Relaxed structures from a DFT study of these cases:
- the reaction Hf(hfac)3* + F* + Hhfac(g) → Hf(hfac)4* + HF(g) at a top Hf atom (originally bonded to already come out onto the surface, 6.3 Å from its site, and has 6 F) on fluorinated monoclinic HfO2(-111), with 18.3 F per nm²
- the reaction Hf(hfac)4* → Hf vacancy + Hf(hfac)4(g) at a top Hf atom (originally bonded to already come out onto the surface, 6.3 Å from its site, and has 6 F) on fluorinated monoclinic HfO2(-111), with 18.3 F per nm²
- the reaction Hf* + 4 F* → Hf vacancy + HfF4(g) at a top Hf atom (originally bonded to already come out onto the surface, 6.3 Å from its site, and has 6 F) on fluorinated monoclinic HfO2(-111), with 18.3 F per nm²
- the reaction Hf* + 4 F* + 4 Hhfac(g) → Hf vacancy + Hf(hfac)4(g) + 4 HF(g) at a top Hf atom (originally bonded to already come out onto the surface, 6.3 Å from its site, and has 6 F) on fluorinated monoclinic HfO2(-111), with 18.3 F per nm²
- a top Hf atom (originally bonded to already come out onto the surface, 6.3 Å from its site, and has 6 F) carrying 3 hfac (the surface has 3 F fewer) on fluorinated monoclinic HfO2(-111), with 18.3 F per nm²
- a top Hf atom (originally bonded to already come out onto the surface, 6.3 Å from its site, and has 6 F) carrying 4 hfac (the surface has 4 F fewer) on fluorinated monoclinic HfO2(-111), with 18.3 F per nm²

They can include metastable forms and reference structures, such as a clean host or a free molecule. Learned potentials proposed many of the starting structures, and made any amorphous part.

A slab (C20F68H4Hf36O56), relaxed in r2SCAN+rVV10 with the first 48 atoms held:
184
Lattice="11.8704 0 0 -4.9449 11.0328 0 0 0 30" pbc="T T F"
F 9.338 1.95 6.002
F 3.736 5.632 6
F -1.868 9.308 6
F 6.496 1.331 6.55
F 0.893 5.012 6.549
F 7.156 8.689 6.55
F 2.478 2.904 6.79
F 8.741 6.584 6.793
F 3.136 10.257 6.793
F -0.059 2.375 6.91
F 6.208 6.051 6.912
F 0.603 9.726 6.913
F 7.902 3.656 7.112
F 2.297 7.333 7.113
F -3.308 11.009 7.113
F 10.588 0.273 7.436
F 4.982 3.952 7.436
F -0.624 7.63 7.437
O 4.238 0.622 7.831
Hf 9.644 2.478 7.787
O -1.368 4.301 7.831
Hf 4.039 6.155 7.787
O 4.898 7.978 7.832
Hf -1.566 9.832 7.787
Hf 6.326 0.195 8.047
Hf 0.721 3.875 8.045
Hf 6.986 7.552 8.046
Hf 3.796 2.488 8.232
Hf -1.809 6.166 8.234
Hf 4.457 9.844 8.233
F 8.348 0.873 8.5
F 2.743 4.551 8.499
F -2.862 8.229 8.502
Hf 0.484 0.349 8.714
Hf 6.749 4.027 8.713
Hf 1.143 7.705 8.713
F 1.806 2.053 8.871
O 5.873 2.157 8.941
F 8.072 5.729 8.873
O 0.267 5.835 8.941
F 2.467 9.407 8.875
O 6.533 9.512 8.942
O -0.677 2.062 9.205
O 5.588 5.74 9.205
O -0.017 9.419 9.206
O 8.494 3.226 9.455
O 2.889 6.904 9.455
O -2.716 10.583 9.456
O 4.48 10.29 10.146
O 3.801 2.943 10.176
O -1.808 6.534 10.191
O 6.549 0.218 10.46
O 0.983 3.85 10.488
O 7.301 7.556 10.483
O 0.228 0.235 10.79
O 6.474 3.953 10.81
O 0.861 7.614 10.809
Hf 5.454 1.998 11.116
Hf -0.072 5.626 11.096
O 4.875 7.769 11.139
Hf 6.165 9.31 11.074
O 4.165 0.421 11.286
Hf -0.319 2.239 11.302
Hf 5.988 5.997 11.295
Hf 0.344 9.676 11.309
O 9.58 1.695 11.491
Hf 8.516 3.513 11.509
O -1.34 4.047 11.458
Hf 2.927 7.157 11.485
Hf -2.706 10.837 11.535
Hf 8.307 0.138 11.634
O 4.068 5.369 11.599
O -1.597 9.051 11.585
Hf -2.862 7.453 11.747
Hf 2.744 3.801 11.76
O 2.389 9.245 11.94
O 1.73 1.912 12.058
O 8.022 5.546 12.055
O 7.21 1.95 12.299
O 1.686 5.599 12.28
O -3.997 9.262 12.379
O -1.119 6.552 12.624
O 5.078 10.199 12.567
O 4.362 2.771 12.679
O -0.389 1.415 13.327
O 6.076 6.481 13.337
O 0.494 10.105 13.376
O 3.499 7.642 13.461
O 8.698 3.668 13.576
O -2.47 10.957 13.706
O 8.056 0.078 13.77
F 6.182 3.97 13.871
O -3.155 7.262 13.904
O 2.317 3.622 13.974
F 0.967 7.472 13.976
Hf 2.29 9.24 14.054
Hf 1.411 1.71 14.196
Hf 7.737 5.397 14.231
Hf 10.271 0.036 14.335
F 0.037 4.955 14.286
Hf 7.792 2.147 14.506
F 6.31 8.788 14.541
Hf -1.079 6.794 14.574
F 5.734 1.497 14.684
Hf 4.361 3.378 14.662
Hf -3.406 9.194 14.702
O 3.998 5.348 14.762
Hf 4.889 7.177 14.811
Hf 1.911 5.567 14.918
O -1.342 8.742 14.88
Hf -0.624 10.666 15.096
O 9.461 1.519 15.249
F -4.677 10.901 15.227
F 3.334 1.654 15.268
F 4.129 9.394 15.275
F -2.4 5.528 15.456
F 6.5 6.12 15.74
F 1.217 9.642 15.712
F 0.646 2.378 15.805
F 7.61 3.77 15.754
F 2.828 7.281 15.783
F 0.335 6.517 16.071
F -2.462 10.469 16.105
F 8.044 8.31 16.345
F 5.018 3.343 16.464
F 2.088 4.593 16.521
F 7.281 1.344 16.794
F 4.75 0.176 16.877
F 5.111 7.85 17.074
F -1.615 7.133 17.711
F 4.28 5.995 17.869
F -1.161 5.019 17.963
C 7.688 1.586 18.113
F 8.955 1.231 18.192
C 5.014 7.035 18.226
F 7.569 2.88 18.334
F 6.237 6.644 18.507
C -1.216 6.2 18.581
F 2.856 1.87 18.936
H 5.23 2.208 18.91
F -2.626 10.804 18.938
C 6.771 0.736 18.989
O 3.161 8.2 19.091
O 0.409 7.79 19.243
C 5.51 1.223 19.252
C 0.114 6.565 19.261
C 4.342 7.865 19.333
O 2.29 10.619 19.263
C 3.046 0.7 19.549
F -2.161 6.119 19.539
C 4.526 0.295 19.6
H 0.535 4.522 19.753
C 0.81 5.553 19.91
O -0.228 10.135 19.936
H 6.129 7.785 20.521
C 5.109 8.127 20.468
Hf 1.594 9.041 20.496
F 3.857 4.687 20.652
F 2.593 0.814 20.817
C 1.845 5.875 20.783
O 2.201 7.024 21.147
F 2.12 3.556 21.297
C 2.711 4.75 21.366
C 4.57 8.845 21.525
O 3.398 9.298 21.614
O 0.174 8.375 21.944
O 1.395 10.761 21.866
F 5.085 2.318 22.268
F -2.432 7.573 22.304
F 3.034 4.991 22.635
F 6.696 8.729 22.609
C 5.474 0.044 22.716
C -0.589 8.954 22.769
C 5.435 9.15 22.755
F 5.457 10.467 22.985
C 5.577 1.495 23.214
C -0.501 10.267 23.197
C -1.687 8.035 23.316
F 6.843 1.834 23.44
F 4.914 8.546 23.83
F -1.137 6.986 23.94
H -1.198 10.65 23.924
F -2.494 8.661 24.179
F 4.875 1.696 24.334

A slab (C20F68H4Hf36O56), relaxed in r2SCAN+rVV10 with the first 48 atoms held:
184
Lattice="11.8704 0 0 -4.9449 11.0328 0 0 0 30" pbc="T T F"
F 9.338 1.95 6.002
F 3.736 5.632 6
F -1.868 9.308 6
F 6.496 1.331 6.55
F 0.893 5.012 6.549
F 7.156 8.689 6.55
F 2.478 2.904 6.79
F 8.741 6.584 6.793
F 3.136 10.257 6.793
F -0.059 2.375 6.91
F 6.208 6.051 6.912
F 0.603 9.726 6.913
F 7.902 3.656 7.112
F 2.297 7.333 7.113
F -3.308 11.009 7.113
F 10.588 0.273 7.436
F 4.982 3.952 7.436
F -0.624 7.63 7.437
O 4.238 0.622 7.831
Hf 9.644 2.478 7.787
O -1.368 4.301 7.831
Hf 4.039 6.155 7.787
O 4.898 7.978 7.832
Hf -1.566 9.832 7.787
Hf 6.326 0.195 8.047
Hf 0.721 3.875 8.045
Hf 6.986 7.552 8.046
Hf 3.796 2.488 8.232
Hf -1.809 6.166 8.234
Hf 4.457 9.844 8.233
F 8.348 0.873 8.5
F 2.743 4.551 8.499
F -2.862 8.229 8.502
Hf 0.484 0.349 8.714
Hf 6.749 4.027 8.713
Hf 1.143 7.705 8.713
F 1.806 2.053 8.871
O 5.873 2.157 8.941
F 8.072 5.729 8.873
O 0.267 5.835 8.941
F 2.467 9.407 8.875
O 6.533 9.512 8.942
O -0.677 2.062 9.205
O 5.588 5.74 9.205
O -0.017 9.419 9.206
O 8.494 3.226 9.455
O 2.889 6.904 9.455
O -2.716 10.583 9.456
O 4.485 10.285 10.147
O 3.798 2.943 10.177
O -1.809 6.535 10.189
O 6.548 0.218 10.46
O 0.983 3.844 10.486
O 7.303 7.555 10.483
O 0.229 0.236 10.796
O 6.474 3.956 10.807
O 0.857 7.614 10.808
Hf 5.451 1.998 11.11
Hf -0.069 5.626 11.093
O 4.875 7.768 11.137
Hf 6.168 9.308 11.079
O 4.162 0.422 11.285
Hf -0.322 2.238 11.307
Hf 5.987 5.998 11.296
Hf 0.343 9.677 11.312
O -1.339 4.047 11.447
O 9.579 1.695 11.492
Hf 8.52 3.521 11.498
Hf 2.927 7.154 11.485
Hf -2.707 10.837 11.542
Hf 8.311 0.131 11.626
O 4.071 5.366 11.604
O -1.596 9.052 11.587
Hf -2.86 7.453 11.746
Hf 2.741 3.801 11.763
O 2.386 9.238 11.933
O 1.717 1.915 12.071
O 8.022 5.545 12.055
O 7.215 1.959 12.282
O 1.686 5.596 12.265
O -3.993 9.257 12.381
O -1.12 6.545 12.621
O 5.092 10.201 12.58
O 4.367 2.769 12.677
O 6.085 6.49 13.337
O -0.417 1.436 13.361
O 0.501 10.126 13.38
O 3.508 7.648 13.458
O 8.726 3.676 13.572
O 8.053 0.069 13.738
O -2.487 10.964 13.712
F 6.197 3.977 13.854
O -3.155 7.258 13.901
O 2.318 3.624 13.982
F 0.97 7.461 13.983
Hf 2.292 9.235 14.048
Hf 1.405 1.712 14.207
Hf 7.749 5.398 14.229
F 0.042 4.954 14.281
Hf 10.266 0.029 14.361
Hf 7.787 2.148 14.441
Hf -1.078 6.797 14.57
F 6.315 8.796 14.564
F 5.78 1.517 14.711
Hf 4.368 3.385 14.655
Hf -3.39 9.2 14.701
O 3.993 5.352 14.755
Hf 4.892 7.174 14.81
O -1.336 8.751 14.832
Hf 1.905 5.552 14.955
Hf -0.592 10.668 15.132
F -4.664 10.906 15.24
O 9.353 1.434 15.327
F 3.356 1.652 15.254
F 4.117 9.391 15.274
F -2.406 5.539 15.477
F 6.505 6.08 15.728
F 1.21 9.588 15.712
F 0.651 2.388 15.817
F 7.598 3.675 15.767
F 2.826 7.272 15.787
F 0.307 6.495 16.086
F -2.414 10.465 16.127
F 8.089 8.292 16.343
F 5.046 3.376 16.44
F 2.108 4.581 16.55
F 4.892 0.259 16.849
F 5.18 7.829 17.034
F -1.141 8.302 17.53
F 9.622 2.934 17.802
F 10.503 0.946 17.892
F 4.224 6.095 17.956
C 5.096 7.048 18.224
F -1.499 6.322 18.335
H 7.236 2.97 18.372
F 6.286 6.529 18.413
C 9.716 1.823 18.528
F 3.752 2.017 18.624
C -1.154 7.575 18.652
C 7.197 1.963 18.758
C 8.35 1.202 18.852
O 3.497 8.503 19.121
C 5.994 1.438 19.246
F 5.082 3.644 19.162
O 8.436 0.012 19.285
C 4.621 7.989 19.336
O 0.78 8.765 19.268
C 4.769 2.366 19.399
C 0.192 7.655 19.385
F -2.107 8.075 19.454
O 5.819 0.278 19.692
F 10.318 2.135 19.691
H 0.059 5.632 20.073
C 0.592 6.567 20.147
C 5.465 8.144 20.43
H 6.412 7.63 20.452
Hf 2.239 9.779 20.451
F 4.355 2.288 20.683
C 1.682 6.684 21.007
F 3.465 5.187 21.248
O 2.325 7.728 21.275
F 1.479 4.352 21.509
C 5.104 8.96 21.497
O 4.043 9.62 21.618
C 2.228 5.438 21.716
O 7.365 0.496 21.758
O 0.615 9.571 21.83
F 7.144 3.257 21.968
F -2.142 9.593 22.069
C 6.593 1.054 22.575
F 7.097 8.265 22.614
C 0.009 10.343 22.627
C 6.08 9.133 22.671
F 6.586 10.372 22.655
C 7.081 2.437 23.031
F 2.318 5.643 23.033
C 5.383 0.555 23.054
C -1.328 9.774 23.115
F 8.303 2.351 23.561
H 4.788 1.132 23.742
F -1.137 8.587 23.704
F 5.444 8.955 23.831
F 6.267 2.992 23.934
F -1.94 10.581 23.988

A slab (C20F68H4Hf36O56), relaxed in r2SCAN+rVV10 with the first 48 atoms held:
184
Lattice="11.8704 0 0 -4.9449 11.0328 0 0 0 30" pbc="T T F"
F 9.338 1.95 6.002
F 3.736 5.632 6
F -1.868 9.308 6
F 6.496 1.331 6.55
F 0.893 5.012 6.549
F 7.156 8.689 6.55
F 2.478 2.904 6.79
F 8.741 6.584 6.793
F 3.136 10.257 6.793
F -0.059 2.375 6.91
F 6.208 6.051 6.912
F 0.603 9.726 6.913
F 7.902 3.656 7.112
F 2.297 7.333 7.113
F -3.308 11.009 7.113
F 10.588 0.273 7.436
F 4.982 3.952 7.436
F -0.624 7.63 7.437
O 4.238 0.622 7.831
Hf 9.644 2.478 7.787
O -1.368 4.301 7.831
Hf 4.039 6.155 7.787
O 4.898 7.978 7.832
Hf -1.566 9.832 7.787
Hf 6.326 0.195 8.047
Hf 0.721 3.875 8.045
Hf 6.986 7.552 8.046
Hf 3.796 2.488 8.232
Hf -1.809 6.166 8.234
Hf 4.457 9.844 8.233
F 8.348 0.873 8.5
F 2.743 4.551 8.499
F -2.862 8.229 8.502
Hf 0.484 0.349 8.714
Hf 6.749 4.027 8.713
Hf 1.143 7.705 8.713
F 1.806 2.053 8.871
O 5.873 2.157 8.941
F 8.072 5.729 8.873
O 0.267 5.835 8.941
F 2.467 9.407 8.875
O 6.533 9.512 8.942
O -0.677 2.062 9.205
O 5.588 5.74 9.205
O -0.017 9.419 9.206
O 8.494 3.226 9.455
O 2.889 6.904 9.455
O -2.716 10.583 9.456
O 4.485 10.284 10.148
O 3.798 2.942 10.177
O -1.809 6.535 10.189
O 6.548 0.218 10.46
O 0.982 3.844 10.486
O 7.303 7.555 10.483
O 0.229 0.236 10.796
O 6.474 3.956 10.807
O 0.857 7.614 10.808
Hf 5.451 1.997 11.11
Hf -0.069 5.626 11.092
O 4.876 7.768 11.138
Hf 6.168 9.308 11.079
O 4.162 0.422 11.285
Hf -0.322 2.238 11.307
Hf 5.987 5.998 11.296
Hf 0.343 9.677 11.313
O -1.339 4.046 11.447
O 9.579 1.694 11.491
Hf 8.52 3.521 11.497
Hf 2.927 7.153 11.485
Hf -2.707 10.837 11.542
Hf 8.311 0.131 11.626
O 4.071 5.366 11.603
O -1.596 9.052 11.587
Hf -2.859 7.453 11.746
Hf 2.74 3.802 11.763
O 2.386 9.238 11.933
O 1.717 1.914 12.071
O 8.022 5.545 12.054
O 7.215 1.958 12.282
O 1.686 5.596 12.264
O -3.993 9.257 12.381
O -1.12 6.545 12.621
O 5.092 10.201 12.58
O 4.367 2.769 12.677
O 6.085 6.489 13.337
O -0.417 1.436 13.361
O 0.501 10.125 13.38
O 3.507 7.647 13.458
O 8.726 3.675 13.572
O 8.053 0.068 13.738
O -2.487 10.964 13.711
F 6.198 3.975 13.856
O -3.154 7.258 13.901
O 2.317 3.623 13.982
F 0.97 7.46 13.984
Hf 2.292 9.235 14.048
Hf 1.404 1.712 14.207
Hf 7.75 5.398 14.228
F 0.042 4.954 14.282
Hf 10.265 0.029 14.361
Hf 7.786 2.149 14.441
Hf -1.077 6.798 14.57
F 6.316 8.794 14.564
F 5.778 1.514 14.708
Hf 4.367 3.385 14.655
Hf -3.389 9.2 14.701
O 3.993 5.351 14.755
Hf 4.892 7.173 14.81
O -1.336 8.751 14.831
Hf 1.904 5.552 14.957
Hf -0.591 10.669 15.132
F -4.664 10.906 15.241
O 9.351 1.434 15.326
F 3.354 1.653 15.256
F 4.118 9.389 15.274
F -2.406 5.539 15.477
F 6.505 6.077 15.726
F 1.21 9.588 15.712
F 0.649 2.389 15.816
F 7.601 3.674 15.769
F 2.827 7.271 15.788
F 0.306 6.495 16.088
F -2.414 10.465 16.126
F 8.093 8.29 16.343
F 5.05 3.376 16.437
F 2.108 4.58 16.551
F 4.892 0.26 16.85
F 5.186 7.823 17.034
F -1.121 8.328 17.533
F 9.677 2.92 17.795
F 10.536 0.921 17.858
F 4.227 6.089 17.953
C 5.104 7.038 18.221
F -1.502 6.356 18.345
H 7.293 2.971 18.369
F 6.293 6.514 18.404
C 9.765 1.801 18.51
F 3.798 2.029 18.642
C -1.143 7.607 18.657
C 8.395 1.193 18.842
C 7.248 1.964 18.754
O 3.513 8.494 19.127
C 6.042 1.448 19.244
F 5.138 3.657 19.157
O 8.473 0.003 19.275
C 4.638 7.977 19.338
O 0.802 8.779 19.27
C 4.823 2.382 19.404
C 0.202 7.676 19.393
F -2.092 8.121 19.456
O 5.86 0.289 19.689
F 10.383 2.096 19.669
H 0.044 5.66 20.095
C 0.588 6.589 20.163
H 6.432 7.614 20.447
C 5.486 8.129 20.428
Hf 2.269 9.784 20.451
F 4.422 2.311 20.692
C 1.678 6.699 21.024
F 3.411 5.138 21.207
O 2.334 7.737 21.286
C 5.13 8.948 21.495
F 1.41 4.388 21.584
O 4.072 9.612 21.617
O 7.417 0.505 21.75
C 2.21 5.446 21.733
O 0.643 9.601 21.831
F 7.163 3.278 21.958
F -2.15 9.824 22.064
C 6.66 1.069 22.577
F 7.153 8.29 22.583
C 0.053 10.379 22.635
C 6.103 9.115 22.672
F 6.561 10.372 22.704
C 7.159 2.452 23.019
F 2.377 5.67 23.038
C 5.451 0.58 23.07
C -1.305 9.845 23.104
F 8.405 2.374 23.488
F -1.183 8.597 23.566
H 4.871 1.16 23.768
F 5.474 8.868 23.825
F 6.384 2.997 23.963
F -1.845 10.599 24.067

A slab (C20F68H4Hf36O56), relaxed in r2SCAN+rVV10 with the first 48 atoms held:
184
Lattice="11.8704 0 0 -4.9449 11.0328 0 0 0 30" pbc="T T F"
F 9.338 1.95 6.002
F 3.736 5.632 6
F -1.868 9.308 6
F 6.496 1.331 6.55
F 0.893 5.012 6.549
F 7.156 8.689 6.55
F 2.478 2.904 6.79
F 8.741 6.584 6.793
F 3.136 10.257 6.793
F -0.059 2.375 6.91
F 6.208 6.051 6.912
F 0.603 9.726 6.913
F 7.902 3.656 7.112
F 2.297 7.333 7.113
F -3.308 11.009 7.113
F 10.588 0.273 7.436
F 4.982 3.952 7.436
F -0.624 7.63 7.437
O 4.238 0.622 7.831
Hf 9.644 2.478 7.787
O -1.368 4.301 7.831
Hf 4.039 6.155 7.787
O 4.898 7.978 7.832
Hf -1.566 9.832 7.787
Hf 6.326 0.195 8.047
Hf 0.721 3.875 8.045
Hf 6.986 7.552 8.046
Hf 3.796 2.488 8.232
Hf -1.809 6.166 8.234
Hf 4.457 9.844 8.233
F 8.348 0.873 8.5
F 2.743 4.551 8.499
F -2.862 8.229 8.502
Hf 0.484 0.349 8.714
Hf 6.749 4.027 8.713
Hf 1.143 7.705 8.713
F 1.806 2.053 8.871
O 5.873 2.157 8.941
F 8.072 5.729 8.873
O 0.267 5.835 8.941
F 2.467 9.407 8.875
O 6.533 9.512 8.942
O -0.677 2.062 9.205
O 5.588 5.74 9.205
O -0.017 9.419 9.206
O 8.494 3.226 9.455
O 2.889 6.904 9.455
O -2.716 10.583 9.456
O 4.475 10.291 10.148
O 3.793 2.934 10.17
O -1.8 6.535 10.187
O 6.541 0.196 10.45
O 0.983 3.85 10.492
O 7.298 7.566 10.484
O 0.234 0.238 10.779
O 6.466 3.952 10.818
O 0.868 7.617 10.809
Hf 5.465 1.998 11.116
Hf -0.075 5.62 11.104
O 4.878 7.769 11.145
Hf 6.143 9.323 11.071
O 4.171 0.419 11.332
Hf -0.325 2.238 11.3
Hf 5.989 5.993 11.3
Hf 0.366 9.664 11.296
O 9.589 1.688 11.483
O -1.337 4.045 11.478
Hf 2.933 7.166 11.487
Hf -2.697 10.846 11.499
Hf 8.502 3.49 11.555
O 4.06 5.373 11.591
O -1.604 9.061 11.588
Hf 8.303 0.148 11.663
Hf 2.747 3.805 11.749
Hf -2.861 7.437 11.715
O 8.025 5.547 12.038
O 2.425 9.242 11.957
O 1.748 1.891 12.063
O 7.197 1.917 12.266
O 1.68 5.611 12.3
O -3.995 9.297 12.37
O -1.123 6.572 12.613
O 5.091 10.208 12.579
O 4.351 2.806 12.665
O -0.372 1.39 13.309
O 6.057 6.449 13.346
O 0.533 10.045 13.337
O 3.498 7.609 13.474
O 8.656 3.651 13.596
O 8.082 0.074 13.812
O -2.455 10.957 13.832
F 6.167 3.942 13.946
O -3.177 7.268 13.875
F 0.941 7.52 13.931
O 2.293 3.647 13.951
Hf 2.32 9.23 14.088
Hf 1.382 1.757 14.205
Hf 7.745 5.356 14.237
F 0.009 5.005 14.28
Hf 10.291 0.033 14.367
F 5.573 1.447 14.527
F 6.331 8.781 14.55
Hf -3.432 9.184 14.539
Hf -1.092 6.864 14.559
Hf 7.786 2.084 14.725
Hf 4.324 3.389 14.659
O 3.984 5.364 14.823
Hf 1.887 5.636 14.839
Hf 4.904 7.162 14.841
O -1.406 8.835 14.843
Hf -0.577 10.74 14.947
O 9.577 1.559 15.237
F -4.588 10.925 15.234
F 3.273 1.674 15.317
F 4.172 9.36 15.286
F -2.377 5.575 15.421
F 6.583 6.22 15.741
F 2.747 7.364 15.741
F 1.204 9.82 15.703
F 0.568 2.431 15.777
F 7.672 3.885 15.806
F 0.306 6.621 16.03
F 7.183 1.37 16.41
F 5.029 3.322 16.433
F 2.006 4.637 16.437
F -3.669 8.688 16.359
F -1.06 10.665 16.774
F 5.015 7.549 17.128
F -0.701 4.416 17.303
F 4.338 10.984 17.748
F 2.716 2.054 17.906
H 10.197 2.263 17.927
F -1.834 6.167 17.929
C -1.448 4.935 18.277
C 9.33 2.676 18.42
C 4.533 7.392 18.483
F 3.288 7.811 18.461
C 9.228 4.042 18.624
H 2.624 5.468 18.601
F 2.344 10.733 18.569
C 8.441 0.328 18.737
C 8.282 1.854 18.833
C 3.595 5.097 18.886
C 4.705 5.923 18.894
C 2.592 2.764 19.032
F 1.42 3.402 19.005
C 3.774 3.74 19.178
O 8.266 4.662 19.159
O 5.888 5.624 19.204
F 5.278 8.205 19.184
O 7.223 2.225 19.397
F -0.669 5.062 19.374
O 4.837 3.201 19.562
F 4.04 10.936 19.893
F 2.576 1.91 20.061
Hf 6.663 4.019 20.444
F -3.565 8.33 21.007
F -0.887 2.268 21.18
O 7.396 5.778 21.44
O 8.476 3.348 21.485
O 5.03 4.892 21.646
F 2.172 5.542 21.729
O 6.101 2.462 21.819
C 8.532 6.145 21.842
C 9.499 3.956 21.895
F 0.137 10.937 21.987
C -2.236 5.33 22.067
C -3.248 7.652 22.113
C -1.199 3.025 22.239
C 4.127 4.397 22.37
H -1.306 5.75 22.412
C 5.07 2.199 22.489
F -2.021 8.024 22.498
F -0.1 3.703 22.599
C 4.035 3.077 22.797
C 3.023 5.389 22.765
C 5.034 0.758 23.012
F 3.534 6.583 23.057
F 7.76 7.995 23.078
F 10.333 2.214 23.247
H 3.207 2.754 23.405
F 3.926 0.502 23.72
F 6.093 0.531 23.799
F 2.311 4.963 23.814

A slab (C20F68H4Hf36O56), relaxed in r2SCAN+rVV10 with the first 48 atoms held:
184
Lattice="11.8704 0 0 -4.9449 11.0328 0 0 0 30" pbc="T T F"
F 9.338 1.95 6.002
F 3.736 5.632 6
F -1.868 9.308 6
F 6.496 1.331 6.55
F 0.893 5.012 6.549
F 7.156 8.689 6.55
F 2.478 2.904 6.79
F 8.741 6.584 6.793
F 3.136 10.257 6.793
F -0.059 2.375 6.91
F 6.208 6.051 6.912
F 0.603 9.726 6.913
F 7.902 3.656 7.112
F 2.297 7.333 7.113
F -3.308 11.009 7.113
F 10.588 0.273 7.436
F 4.982 3.952 7.436
F -0.624 7.63 7.437
O 4.238 0.622 7.831
Hf 9.644 2.478 7.787
O -1.368 4.301 7.831
Hf 4.039 6.155 7.787
O 4.898 7.978 7.832
Hf -1.566 9.832 7.787
Hf 6.326 0.195 8.047
Hf 0.721 3.875 8.045
Hf 6.986 7.552 8.046
Hf 3.796 2.488 8.232
Hf -1.809 6.166 8.234
Hf 4.457 9.844 8.233
F 8.348 0.873 8.5
F 2.743 4.551 8.499
F -2.862 8.229 8.502
Hf 0.484 0.349 8.714
Hf 6.749 4.027 8.713
Hf 1.143 7.705 8.713
F 1.806 2.053 8.871
O 5.873 2.157 8.941
F 8.072 5.729 8.873
O 0.267 5.835 8.941
F 2.467 9.407 8.875
O 6.533 9.512 8.942
O -0.677 2.062 9.205
O 5.588 5.74 9.205
O -0.017 9.419 9.206
O 8.494 3.226 9.455
O 2.889 6.904 9.455
O -2.716 10.583 9.456
O 3.795 2.903 10.182
O -1.801 6.567 10.174
O 4.476 10.291 10.172
O 6.598 0.197 10.468
O 0.991 3.855 10.493
O 7.264 7.56 10.478
O 0.206 0.254 10.807
O 6.478 3.935 10.811
O 0.872 7.616 10.817
Hf 5.491 1.97 11.062
Hf -0.092 5.653 11.105
Hf 6.154 9.325 11.1
O 4.865 7.775 11.216
O 4.207 0.423 11.28
Hf -0.281 2.293 11.25
O -1.376 4.08 11.331
Hf 5.962 5.993 11.286
Hf 0.367 9.671 11.313
Hf 8.538 3.504 11.516
O 4.025 5.349 11.536
Hf 2.922 7.138 11.509
O -1.576 9.039 11.547
Hf -2.679 10.835 11.511
O 9.64 1.695 11.578
Hf 8.366 0.105 11.723
Hf -2.864 7.47 11.725
Hf 2.725 3.792 11.776
O 1.759 1.825 12.031
O 7.995 5.549 12.008
O 2.417 9.226 11.993
O 7.217 1.89 12.284
O 1.656 5.584 12.291
O -3.979 9.265 12.325
O -1.169 6.541 12.623
O 4.49 2.885 12.664
O 5.102 10.201 12.661
F -0.207 2.469 13.335
O 5.932 6.278 13.356
O 0.455 9.999 13.38
O 3.4 7.493 13.548
O 8.65 3.679 13.604
O -2.273 10.941 13.621
O -3.234 7.305 13.85
O 2.344 3.604 13.907
O 3.071 11.017 13.94
F 0.858 7.403 14.007
Hf 7.641 5.399 14.125
Hf 2.181 9.114 14.096
Hf 1.466 1.593 14.225
F -0.058 4.934 14.267
Hf 7.68 2.096 14.431
O -4.748 11.015 14.372
F 5.646 1.328 14.632
F 9.737 1.608 14.602
Hf 4.47 3.307 14.577
O 6.401 3.76 14.618
Hf -1.194 6.787 14.595
F 6.149 8.679 14.562
Hf -3.511 9.289 14.583
Hf 5.18 10.675 14.647
Hf 1.817 5.47 14.884
O 3.972 5.194 14.971
Hf 4.794 7.013 14.988
O -1.457 8.73 14.974
Hf -0.673 10.604 15.109
F 3.359 1.699 15.235
F 9.334 5.501 15.42
F 3.93 9.162 15.406
F 6.612 6.171 15.736
F 1.094 9.53 15.743
F 2.652 7.113 15.837
F 0.832 2.156 15.93
F -2.664 10.673 15.968
F 0.145 6.44 16.093
F 7.736 2.023 16.328
F 7.929 8.507 16.277
F 1.885 4.484 16.496
O 5.513 10.979 16.694
F 10.377 2.711 16.815
F 4.636 0.198 16.882
F 4.695 3.108 16.916
F 4.902 7.415 17.01
C 11.141 0.56 17.581
F 8.56 4.356 17.664
F 2.363 10.92 17.669
C 10.729 2.011 17.876
F 2.939 2.242 17.923
C 3.988 3.003 18.127
F -2.434 6.296 18.105
O 4.499 5.286 18.272
C 0.238 0.029 18.408
F -0.192 2.687 18.537
C 3.664 4.416 18.623
C 8.896 5.205 18.647
O 6.396 8.845 18.56
F 9.651 1.915 18.695
F -2.345 9.063 18.74
O 6.884 6.355 18.799
O 3.767 9.019 18.76
C 7.257 9.713 18.774
H 0.893 0.724 18.91
F 4.822 2.409 18.965
C 2.207 10.749 18.973
Hf 4.998 7.252 19.098
F 1.058 10.092 19.195
F -2.054 4.621 19.42
C 2.556 4.59 19.441
C 7.614 5.529 19.404
C 3.36 9.913 19.537
F 7.063 0.918 19.562
H 1.871 3.776 19.615
C -3.351 9.319 19.58
F 0.115 6.797 19.839
O 2.985 6.894 19.779
C 2.271 5.863 19.916
F -3.566 8.232 20.329
F -2.961 10.308 20.399
C 7.315 4.858 20.581
C 0.945 6.121 20.643
O 5.166 5.835 20.761
C 3.823 10.186 20.828
O 5.294 8.331 20.903
H 8.021 4.166 21.008
F 0.344 4.981 21.006
C 6.068 5.056 21.163
H 8.384 0.005 21.365
C 4.801 9.39 21.393
F 1.152 6.853 21.742
F 4.576 3.522 22.135
C 5.668 4.253 22.407
F 6.717 10.116 22.525
C 5.433 9.78 22.732
F 6.635 3.419 22.808
F 4.819 10.821 23.303
F 5.377 5.075 23.418
F 5.404 8.755 23.585
